Relaxed surfaces of TeZrFe (F-43m)

Miller indices refer to the conventional cell with roughly a = 6.1 Å. A slab's termination, or an adsorbate's site, needn't be the most stable one. Unless it was free, the lattice is the bulk crystal's, which may come from another functional.

A (111) slab (4 Fe, 4 Te and 4 Zr atoms), relaxed in r2SCAN+rVV10 with the first 6 atoms held:
12
Lattice="4.2692 0 0 -2.1346 3.6972 0 0 0 27.2002" pbc="T T F"
Zr 2.135 1.232 10.986
Fe 0 0 11.857
Te 0 2.465 12.729
Zr 0 0 14.472
Fe 0 2.465 15.343
Te 2.135 1.232 16.214
Zr 0 2.465 7.498
Fe 2.135 1.232 8.413
Te 0 0 9.219
Zr 0 2.465 17.974
Fe 2.135 1.232 18.821
Te 0 0 19.66

A (110) slab (7 Fe, 7 Te and 7 Zr atoms), relaxed in r2SCAN+rVV10:
21
Lattice="4.2692 0 0 0 6.0375 0 0 0 27.8075" pbc="T T F"
Te 0 6.008 7.368
Zr 0 3.013 7.569
Fe 2.135 1.534 7.686
Zr 2.135 0.055 9.584
Fe 0 4.478 9.612
Te 2.135 3.059 9.663
Fe 2.135 1.506 11.778
Zr 0 3.007 11.772
Te 0 6.03 11.761
Te 2.135 3.014 13.904
Fe 0 4.519 13.904
Zr 2.135 6.027 13.904
Fe 2.135 1.506 16.029
Zr 0 3.007 16.036
Te 0 6.03 16.047
Te 2.135 3.059 18.144
Zr 2.135 0.055 18.224
Fe 0 4.478 18.195
Fe 2.135 1.534 20.121
Zr 0 3.013 20.239
Te 0 6.008 20.44

A (331) slab (10 Fe, 10 Te and 10 Zr atoms), relaxed in r2SCAN+rVV10 with the first 12 atoms held:
30
Lattice="4.2692 0 0 2.1346 9.3045 0 0 0 28.1585" pbc="T T F"
Zr 4.269 3.918 11.655
Fe 2.135 2.449 12.002
Te 4.269 0.979 12.348
Zr 2.135 7.346 13.04
Fe 4.269 5.877 13.387
Te 2.135 4.407 13.733
Zr 2.135 1.469 14.426
Fe 0 0 14.772
Te 4.269 7.835 15.118
Zr 4.269 4.897 15.811
Fe 2.135 3.428 16.157
Te 4.269 1.959 16.503
Zr 4.269 3.067 7.597
Fe 2.135 1.625 8.023
Te 4.269 0.013 8.058
Zr 2.135 6.395 8.82
Fe 4.269 4.892 9.291
Te 2.135 3.5 9.616
Zr 2.135 0.541 10.202
Fe 2.135 8.276 10.577
Te 4.269 6.885 10.935
Zr 2.135 8.357 17.237
Fe 4.269 6.83 17.568
Te 2.135 5.416 17.851
Zr 2.134 2.48 18.599
Fe 4.269 1 18.933
Te 4.269 8.85 19.343
Zr 4.269 5.924 19.902
Fe 2.134 4.418 20.126
Te 4.269 3.03 20.65

A (210) slab (20 Fe, 20 Te and 20 Zr atoms), relaxed in r2SCAN+rVV10 with the first 22 atoms held:
60
Lattice="7.3944 0 0 -2.4648 11.023 0 0 0 28.5003" pbc="T T F"
Te 4.93 1.102 12.225
Zr 6.162 3.858 12.225
Te 0 6.614 12.225
Zr 1.232 9.37 12.225
Fe 3.697 3.307 12.9
Fe -1.232 8.818 12.9
Zr 0 0 13.575
Te 1.232 2.756 13.575
Zr 2.465 5.511 13.575
Te 3.697 8.267 13.575
Fe 0 4.96 14.25
Fe 2.465 10.472 14.25
Zr 3.697 1.653 14.925
Te 4.93 4.409 14.925
Zr -1.232 7.165 14.925
Te 0 9.921 14.925
Fe 1.232 1.102 15.6
Fe 3.697 6.614 15.6
Te 6.162 0.551 16.275
Zr 0 3.307 16.275
Te 1.232 6.063 16.275
Zr 2.465 8.818 16.275
Fe 6.017 2.346 7.731
Te 3.571 1.627 8.076
Te -1.311 7.118 8.088
Zr 4.914 4.342 8.267
Zr -0.047 9.876 8.322
Fe 2.487 3.887 9.001
Fe 5.08 9.414 8.968
Zr 6.158 0.636 9.492
Te 0.056 3.355 9.526
Zr 1.249 6.137 9.478
Te 2.531 8.848 9.479
Fe -1.218 5.489 10.239
Fe 1.174 10.976 10.192
Zr 2.491 2.232 10.858
Te 3.694 5.003 10.896
Zr 4.972 7.745 10.858
Te -1.249 10.52 10.922
Fe 2.444 7.15 11.533
Fe -0.011 1.654 11.556
Fe 4.933 2.753 16.943
Fe 0.009 8.235 16.965
Te 2.498 2.233 17.606
Zr 3.689 4.997 17.629
Te 4.979 7.732 17.581
Zr -1.227 10.526 17.657
Fe 1.196 4.41 18.265
Fe 3.705 9.837 18.311
Zr 4.986 1.149 18.994
Te 6.142 3.945 18.981
Zr 0.058 6.676 19.028
Te 1.219 9.423 19.018
Fe 2.405 0.604 19.501
Fe 4.92 6.171 19.517
Zr 1.169 2.691 20.229
Zr 3.69 8.205 20.173
Te 2.507 5.416 20.397
Te -2.428 10.906 20.441
Fe 6.334 2.186 20.772

A (210) slab (20 Fe, 20 Te and 20 Zr atoms), relaxed in r2SCAN+rVV10:
60
Lattice="6.0375 0 0 0 13.5003 0 0 0 28.5003" pbc="T T F"
Fe 4.432 1.851 7.72
Te 3.123 6.668 8.087
Te 0.049 13.416 8.076
Zr 3.067 0.026 8.262
Zr 0.068 6.696 8.318
Fe 1.426 4.827 8.964
Fe 4.495 11.499 9.016
Zr 5.941 2.67 9.485
Te 2.927 2.752 9.518
Zr 2.986 9.442 9.478
Te 6.027 9.481 9.466
Fe 1.531 0.678 10.223
Fe 4.608 7.413 10.197
Zr 3.006 5.422 10.863
Te 6.022 5.361 10.931
Te 2.981 12.132 10.895
Zr 5.99 12.166 10.855
Fe 1.558 10.101 11.517
Fe 4.53 3.376 11.561
Zr 3.023 1.347 12.214
Te 0.002 1.358 12.227
Zr 0.031 8.101 12.2
Te 3.042 8.107 12.207
Fe 1.523 6.082 12.9
Fe 4.533 12.828 12.916
Zr 0.012 4.04 13.597
Te 3.026 4.047 13.579
Te 0.013 10.8 13.567
Zr 3.034 10.797 13.576
Fe 4.539 8.773 14.235
Fe 1.52 2.027 14.266
Zr 0.016 0.004 14.924
Te 3.032 0 14.933
Te 0.007 6.753 14.921
Zr 3.031 6.76 14.903
Fe 4.541 4.718 15.6
Fe 1.514 11.473 15.584
Te 0.023 2.694 16.294
Zr 3.05 2.699 16.3
Te 3.021 9.442 16.273
Zr 0.004 9.453 16.287
Fe 1.511 7.424 16.94
Fe 4.577 0.699 16.984
Te 3.003 5.439 17.569
Zr 6.025 5.378 17.637
Zr 2.971 12.134 17.645
Te 5.999 12.169 17.605
Fe 1.59 3.387 18.304
Fe 4.55 10.122 18.278
Te 3.008 1.319 19.034
Zr 6.004 1.358 19.022
Te 5.946 8.048 18.982
Zr 2.922 8.13 19.015
Fe 4.445 5.973 19.536
Fe 1.476 12.802 19.484
Zr 3.087 4.104 20.182
Zr 0.048 10.774 20.238
Te 0.104 4.133 20.413
Te 3.068 10.885 20.424
Fe 1.413 8.949 20.78

A (210) slab (10 Fe, 10 Te and 10 Zr atoms), relaxed in r2SCAN+rVV10 with the first 12 atoms held:
30
Lattice="6.0375 0 0 -3.0188 6.7502 0 0 0 27.8253" pbc="T T F"
Fe -1.509 3.375 11.55
Te 0 1.35 12.225
Zr 3.019 1.35 12.225
Fe 1.509 6.075 12.9
Zr 0 4.05 13.575
Te 3.019 4.05 13.575
Fe 1.509 2.025 14.25
Zr 0 0 14.925
Te 3.019 0 14.925
Fe -1.509 4.725 15.6
Te 0 2.7 16.275
Zr 3.019 2.7 16.275
Fe 4.448 1.869 7.711
Te -2.956 6.686 8.069
Zr 3.082 0.03 8.251
Fe 1.511 4.774 8.971
Zr -0.062 2.67 9.493
Te 2.957 2.738 9.529
Fe 1.546 0.679 10.222
Zr 2.986 5.426 10.846
Te -0.029 5.376 10.885
Fe 4.549 0.689 16.971
Zr -0.043 5.391 17.635
Te 2.974 5.424 17.562
Fe 1.547 3.388 18.292
Te 2.936 1.313 19.03
Zr -0.109 1.359 19.026
Fe -1.657 6.006 19.499
Zr 3.031 4.117 20.172
Te 0.042 4.151 20.406

A (110) slab (10 Fe, 10 Te and 10 Zr atoms), relaxed in r2SCAN+rVV10 with the first 6 atoms held:
30
Lattice="4.2692 0 0 0 6.0375 0 0 0 34.2113" pbc="T T F"
Te 0 0 16.038
Fe 2.135 1.509 16.038
Zr 0 3.019 16.038
Zr 2.135 0 18.173
Te 2.135 3.019 18.173
Fe 0 4.528 18.173
Te 0 6.009 7.367
Zr 0 3.015 7.569
Fe 2.135 1.537 7.687
Zr 2.135 0.057 9.583
Fe 0 4.48 9.613
Te 2.135 3.061 9.664
Fe 2.135 1.508 11.779
Zr 0 3.009 11.772
Te 0 6.033 11.759
Te 2.135 3.017 13.907
Fe 0 4.525 13.904
Zr 2.135 6.033 13.902
Fe 2.135 1.506 20.307
Zr 0 3.014 20.309
Te 0 6.036 20.304
Fe 0 4.527 22.432
Zr 2.135 6.028 22.439
Te 2.135 3.014 22.452
Te 0 0.043 24.548
Fe 2.135 1.461 24.598
Zr 0 3.076 24.628
Fe 0 4.555 26.525
Zr 2.135 6.034 26.642
Te 2.135 2.991 26.844
